Relaxed surfaces of TlY4S3 (P63/mmc)

Miller indices refer to the conventional cell with roughly a = 3.9 Å, c = 28.8 Å. A slab's termination, or an adsorbate's site, needn't be the most stable one. Unless it was free, the lattice is the bulk crystal's, which may come from another functional.

A (10-11) slab (24 S, 8 Tl and 32 Y atoms), relaxed in r2SCAN with the first 41 atoms held:
64
Lattice="3.8815 0 0 1.9407 28.632 0 0 0 32.5474" pbc="T T F"
S 3.881 2.154 12.202
Y 1.941 11.563 12.186
Y 3.881 22.693 12.373
S 1.941 16.405 12.758
S 3.881 27.448 12.936
S 3.881 9.859 13.113
Y 1.941 3.571 13.498
Y 3.881 14.701 13.685
S 1.941 24.11 13.669
Y 1.941 8.18 14.043
Y 3.881 0.319 14.242
Tl 3.881 20.126 14.326
S 1.941 12.935 14.605
Tl 3.881 5.744 14.883
Y 3.881 25.55 14.968
Y 1.941 17.689 15.167
S 1.941 1.76 15.54
Y 3.881 11.168 15.524
Y 1.941 22.299 15.712
S 3.881 16.01 16.096
S 1.941 27.053 16.274
S 1.941 9.465 16.451
Y 3.881 3.176 16.836
Y 1.941 14.307 17.023
S 3.881 23.715 17.007
Y 3.881 7.785 17.381
Y 3.881 28.557 17.58
Tl 1.941 19.731 17.665
S 3.881 12.54 17.943
Tl 1.941 5.349 18.221
Y 1.941 25.155 18.306
Y 3.881 17.295 18.505
S 3.881 1.365 18.878
Y 1.941 10.774 18.862
Y 3.881 21.904 19.05
S 1.941 15.615 19.435
S 3.881 26.659 19.612
S 3.881 9.07 19.789
Y 1.941 2.781 20.174
S 1.941 23.32 20.346
Y 3.881 13.912 20.362
Tl 3.881 20.787 8.276
Y 3.881 26.334 8.47
Y 1.941 18.363 8.656
Y 1.941 23.221 8.988
S 3.881 16.55 9.272
S 1.941 27.986 9.512
S 3.881 24.503 10.387
Y 1.941 15.058 10.495
Y 1.941 0.594 11.024
Tl 1.941 20.555 10.998
S 3.881 13.184 11.109
Y 1.941 25.986 11.582
Y 3.881 18.039 11.746
Y 1.941 7.468 20.78
Y 1.941 28.194 20.785
Tl 3.881 5.002 21.446
S 1.941 12.297 21.435
Y 3.881 10.429 22.049
S 1.941 0.783 22.281
Y 3.881 2.388 23.287
S 1.941 8.928 23.269
Y 3.881 7.114 23.866
Tl 1.941 4.679 24.204

A (10-12) slab (24 S, 8 Tl and 32 Y atoms), relaxed in r2SCAN:
64
Lattice="3.8815 0 0 0 29.2179 0 0 0 30.5659" pbc="T T F"
Tl 0 19.997 8.288
Y 1.941 17.552 8.351
S 0 15.68 8.747
Y 0 25.469 9.027
Y 1.941 22.33 9.241
Y 1.941 14.072 9.815
S 0 1.247 10.177
S 0 12.142 10.244
S 1.941 26.905 10.311
S 0 23.482 10.77
Tl 1.941 19.47 10.947
Y 1.941 10.475 11.274
Y 0 16.881 11.37
Y 1.941 2.401 11.527
S 0 8.576 11.684
Y 0 28.276 11.72
S 1.941 15.159 12.221
Y 1.941 24.783 12.167
Y 0 21.458 12.543
Y 1.941 6.861 12.619
Y 0 13.342 12.883
Tl 0 4.377 13.154
S 1.941 0.307 13.286
S 0 26.163 13.624
S 1.941 11.527 13.696
S 1.941 22.724 14.004
Tl 0 18.642 14.191
Y 0 9.643 14.334
Y 1.941 16.136 14.704
Y 0 1.588 14.793
S 1.941 7.879 15.112
Y 1.941 27.448 15.145
Y 0 24.027 15.421
S 0 14.378 15.454
Y 1.941 20.669 15.773
Y 0 6.12 15.862
Y 1.941 12.614 16.232
Tl 1.941 3.615 16.375
S 0 28.751 16.562
S 0 10.73 16.87
S 1.941 25.312 16.942
S 0 21.95 17.28
Tl 1.941 17.88 17.412
Y 1.941 8.915 17.683
Y 0 15.396 17.947
Y 1.941 0.799 18.023
S 0 7.098 18.344
Y 0 26.692 18.399
Y 1.941 23.199 18.846
S 1.941 13.681 18.882
Y 0 19.856 19.039
Y 1.941 5.376 19.196
Y 0 11.782 19.292
Tl 0 2.787 19.619
S 1.941 27.992 19.796
S 1.941 10.115 20.322
S 0 24.569 20.255
S 1.941 21.01 20.389
Y 0 8.185 20.75
Y 0 29.145 21.325
Y 1.941 26.006 21.539
S 1.941 6.577 21.819
Y 0 4.704 22.215
Tl 1.941 2.26 22.278

A (10-13) slab (24 S, 8 Tl and 32 Y atoms), relaxed in r2SCAN with the first 23 atoms held:
64
Lattice="3.8815 0 0 1.9407 30.1693 0 0 0 28.5005" pbc="T T F"
Y 3.881 11.955 12.16
Y 3.881 20.039 12.65
Y 1.941 23.374 12.644
Y 3.881 0.018 12.682
S 1.941 10.028 12.666
Y 3.881 26.852 12.688
Y 3.881 8.102 13.172
S 1.941 6.236 13.699
Tl 3.881 17.103 13.986
Y 3.881 4.392 14.234
S 1.941 21.133 14.227
Y 1.941 14.541 14.267
S 3.881 24.551 14.25
S 1.941 27.969 14.274
Tl 1.941 1.831 14.514
S 3.881 12.697 14.802
Y 1.941 10.831 15.329
S 3.881 8.905 15.834
Y 1.941 18.915 15.818
Y 3.881 22.251 15.812
Y 1.941 25.728 15.857
Y 3.881 29.064 15.851
Y 1.941 6.979 16.34
S 3.881 26.687 7.948
S 3.881 0.224 8.066
Y 1.941 16.616 8.084
S 3.881 14.717 8.286
Tl 3.881 19.049 8.292
Y 1.941 13.01 9.173
Y 1.941 27.977 9.207
S 3.881 11.045 9.381
Y 1.941 1.202 9.533
Y 1.941 21.248 9.494
Y 3.881 24.549 9.466
Y 1.941 9.253 10.17
S 3.881 7.327 10.4
Tl 1.941 18.237 10.877
Y 3.881 15.629 11.022
S 3.881 29.066 11.019
Y 1.941 5.507 11.116
S 3.881 22.277 11.085
S 1.941 25.706 11.07
Tl 3.881 2.971 11.377
S 1.941 13.828 11.688
S 3.881 5.097 16.814
Tl 1.941 15.971 17.185
Y 3.881 13.426 17.387
S 3.881 20.019 17.405
S 1.941 23.422 17.375
S 3.881 26.796 17.435
Y 1.941 3.29 17.477
Tl 3.881 0.672 17.649
S 1.941 11.601 18.1
Y 3.881 9.673 18.332
Y 3.881 17.817 19
Y 1.941 21.128 19.018
Y 3.881 24.492 18.98
Y 1.941 27.824 19.031
S 1.941 7.878 19.121
Y 3.881 5.91 19.328
S 1.941 4.2 20.213
Tl 3.881 30.03 20.227
Y 3.881 2.303 20.419
S 1.941 18.884 20.444

A (20-23) slab (42 S, 14 Tl and 56 Y atoms), relaxed in r2SCAN with the first 59 atoms held:
112
Lattice="3.8815 0 0 1.9407 57.7552 0 0 0 29.9184" pbc="T T F"
Y 1.941 25.398 11.914
S 1.941 52.619 12.189
Tl 3.881 34.214 12.339
Y 1.941 2.953 12.485
S 3.881 9.254 12.465
S 1.941 15.809 12.489
Y 3.881 22.109 12.468
S 1.941 41.409 12.477
Tl 3.881 48.604 12.615
S 1.941 30.199 12.765
Y 1.941 57.42 13.04
Y 1.941 7.524 13.296
Y 3.881 14.054 13.316
S 3.881 26.823 13.304
Y 3.881 39.592 13.293
Y 1.941 46.123 13.313
Y 3.881 53.982 13.568
S 1.941 23.448 13.844
Tl 3.881 5.043 13.994
S 1.941 12.238 14.132
Y 3.881 31.538 14.14
S 1.941 37.838 14.12
S 3.881 44.393 14.144
Y 1.941 50.693 14.123
Tl 3.881 19.433 14.27
S 1.941 1.027 14.42
Y 1.941 28.249 14.695
Y 3.881 10.421 14.948
Y 1.941 16.952 14.968
Y 3.881 36.108 14.951
Y 1.941 42.639 14.971
S 1.941 55.407 14.959
Y 3.881 24.811 15.223
S 3.881 52.032 15.499
Tl 1.941 33.627 15.649
Y 3.881 2.366 15.795
S 1.941 8.667 15.774
S 3.881 15.222 15.799
Y 1.941 21.522 15.778
S 3.881 40.822 15.787
Tl 1.941 48.017 15.925
S 3.881 29.612 16.075
Y 3.881 56.833 16.35
Y 3.881 6.937 16.606
Y 1.941 13.468 16.626
S 1.941 26.236 16.614
Y 1.941 39.005 16.602
Y 3.881 45.536 16.623
Y 1.941 53.395 16.878
S 3.881 22.861 17.154
Tl 1.941 4.456 17.304
S 3.881 11.651 17.442
S 3.881 37.251 17.429
Y 3.881 50.106 17.433
Y 1.941 30.951 17.45
S 1.941 43.806 17.454
Tl 1.941 18.846 17.579
S 3.881 0.441 17.73
Y 3.881 27.662 18.005
Tl 3.881 20.421 8.277
Y 1.941 17.983 8.501
Y 1.941 43.757 8.524
Y 3.881 25.918 8.734
S 3.881 16.15 9.038
Y 1.941 22.803 9.105
S 3.881 41.88 9.065
S 3.881 30.904 9.568
S 1.941 27.408 9.947
Y 3.881 46.563 9.915
Tl 1.941 49.053 9.937
Y 1.941 40.246 10.128
Y 1.941 14.585 10.166
Y 1.941 54.561 10.409
S 3.881 24.028 10.581
S 3.881 12.694 10.703
S 3.881 38.367 10.694
Y 3.881 51.401 10.742
Y 1.941 32.139 10.84
S 1.941 44.946 10.891
Tl 1.941 20.056 10.963
S 3.881 1.689 11.252
Y 3.881 28.848 11.289
Y 3.881 17.512 11.584
Y 3.881 43.198 11.621
S 3.881 56.016 11.644
Y 1.941 36.676 11.703
Y 1.941 11.073 11.811
Y 1.941 9.849 18.106
Y 3.881 41.987 18.114
Y 3.881 16.375 18.28
S 3.881 54.797 18.278
Y 1.941 35.561 18.354
Y 1.941 24.211 18.63
S 1.941 51.363 18.667
Tl 3.881 33.01 18.942
S 1.941 14.755 18.996
Y 3.881 20.92 19.084
Y 1.941 1.67 19.173
S 3.881 8.254 19.195
S 1.941 40.364 19.209
S 1.941 29.031 19.336
Y 1.941 56.255 19.511
Y 1.941 6.443 19.774
Y 3.881 38.469 19.76
Tl 3.881 4.019 20.048
S 3.881 25.655 19.97
S 1.941 22.165 20.354
Y 3.881 30.26 20.807
S 1.941 36.918 20.899
Y 1.941 27.143 21.186
Y 3.881 35.081 21.416
Tl 1.941 32.644 21.626

A (10-16) slab (24 S, 8 Tl and 32 Y atoms), relaxed in r2SCAN:
64
Lattice="3.8815 0 0 0 34.8607 0 0 0 25.4339" pbc="T T F"
S 1.941 19.693 7.682
Y 0 25.904 7.854
Tl 1.941 32.086 8.269
S 1.941 1.848 8.414
S 1.941 5.725 8.399
S 1.941 9.613 8.431
Y 1.941 28.964 8.514
S 0 23.316 8.601
Y 0 3.768 8.741
Y 0 7.694 8.74
Y 0 11.503 8.676
Y 0 34.77 8.717
Y 1.941 17.295 8.791
Tl 1.941 13.983 9.118
Y 0 20.63 9.242
S 1.941 26.501 9.643
S 0 18.081 10.441
Y 1.941 23.913 10.437
Tl 0 30.367 10.757
S 1.941 21.228 11.247
Y 1.941 1.848 11.256
Y 1.941 5.823 11.282
Y 1.941 9.668 11.311
Y 0 15.446 11.274
S 0 3.831 11.392
S 0 7.757 11.378
Y 0 27.187 11.392
Y 1.941 32.875 11.388
S 0 34.79 11.401
Tl 0 12.284 11.668
Y 1.941 18.591 12.279
S 0 24.567 12.29
S 1.941 15.983 13.144
Y 0 21.959 13.155
Tl 1.941 28.265 13.766
S 1.941 1.858 14.042
S 1.941 5.76 14.033
Y 0 7.675 14.046
Y 1.941 13.363 14.042
Y 0 30.882 14.123
S 1.941 32.793 14.055
Y 0 3.841 14.178
S 0 19.321 14.187
Y 1.941 25.104 14.16
Y 0 34.727 14.152
Tl 1.941 10.183 14.677
Y 0 16.637 14.997
S 1.941 22.469 14.993
S 0 14.049 15.791
Y 1.941 19.92 16.192
Tl 0 26.567 16.316
Y 0 23.255 16.643
Y 1.941 1.921 16.693
Y 1.941 5.78 16.717
Y 1.941 32.856 16.694
S 1.941 17.234 16.833
Y 1.941 29.047 16.758
Y 0 11.586 16.92
S 0 3.841 17.02
S 0 30.937 17.003
S 0 34.824 17.035
Tl 0 8.464 17.165
Y 1.941 14.646 17.58
S 0 20.857 17.752
